Computed properties of BeBi3PS4 (P-43m)

BeBi3PS4 was derived from BeSc3PS4 (P-43m; itself a randomly generated crystal) by replacing Sc by Bi.

Method
The geometry is from PBE (VASP, 450 eV cutoff) under symmetry constraints. Single-point runs followed with the hybrid HSE06 (VASP). Values from the machine-learned potential PET-OMat-S and LDA (GPAW) follow a separate relaxation.

Computing times, on virtual CPUs of a shared server
Method | k-points | One run
PBE (VASP) | 4×4×4 | not given
LDA (GPAW) | 4×4×4 | 44 s on 2 CPUs
revTPSS (VASP) | 4×4×4 | not given
HSE06 (VASP) | 3×3×3 | not given
PET-OMat-S | n/a | under 1 s on 1 CPU
One run is the wall time to compute the 9-atom cell from scratch, at fixed geometry with those k-points, plus any analysis of its bands, orbitals and charges, which differs between methods.

A machine-learned potential finds that this structure, once disturbed, distorts and gains at least 60 meV per atom. The HSE06 k-mesh misses a band edge, which was reached by a step of 0.57 eV along the PBE bands. Spin-orbit coupling is left out of the properties listed below, though the crystal holds Bi. The formation energy's elemental references include orthorhombic P and the S8 molecule.

Properties
Property | PBE | HSE06 | PET-OMat-S | LDA
Band gap (eV) | 0.52 | 1.13 | n/a | 0.44
Formation energy (eV/atom) | −0.178 | n/a | −0.185 | −0.257
Volume per atom (Å³) | 24.88 | n/a | 24.88 | 23.41
Harmonic-mean hole mass (m_e) | n/a | n/a | n/a | 0.15
Highest TO phonon at Γ (cm⁻¹) | 600 | n/a | 598 | n/a

In PBE the gap is indirect; the valence edge is mainly P p; the conduction edge is mainly Bi p.

Stability
At 0 K, PBE finds it unstable, with imaginary vibration at the zone centre (down to 116i cm⁻¹).

Structure
The crystal is cubic (P-43m). Its primitive cell in fractional coordinates:
a, b, c = 6.073, 6.073, 6.073 Å; α, β, γ = 90°, 90°, 90°
Be 0.5 0.5 0.5
P 0 0 0
S 0.6936 0.6936 0.3064
S 0.3064 0.6936 0.6936
S 0.3064 0.3064 0.3064
S 0.6936 0.3064 0.6936
Bi 0.5 0 0
Bi 0 0 0.5
Bi 0 0.5 0

Be has 4 S at 2.04 Å; Bi has 2 P at 3.04 and 4 S at 2.88 Å.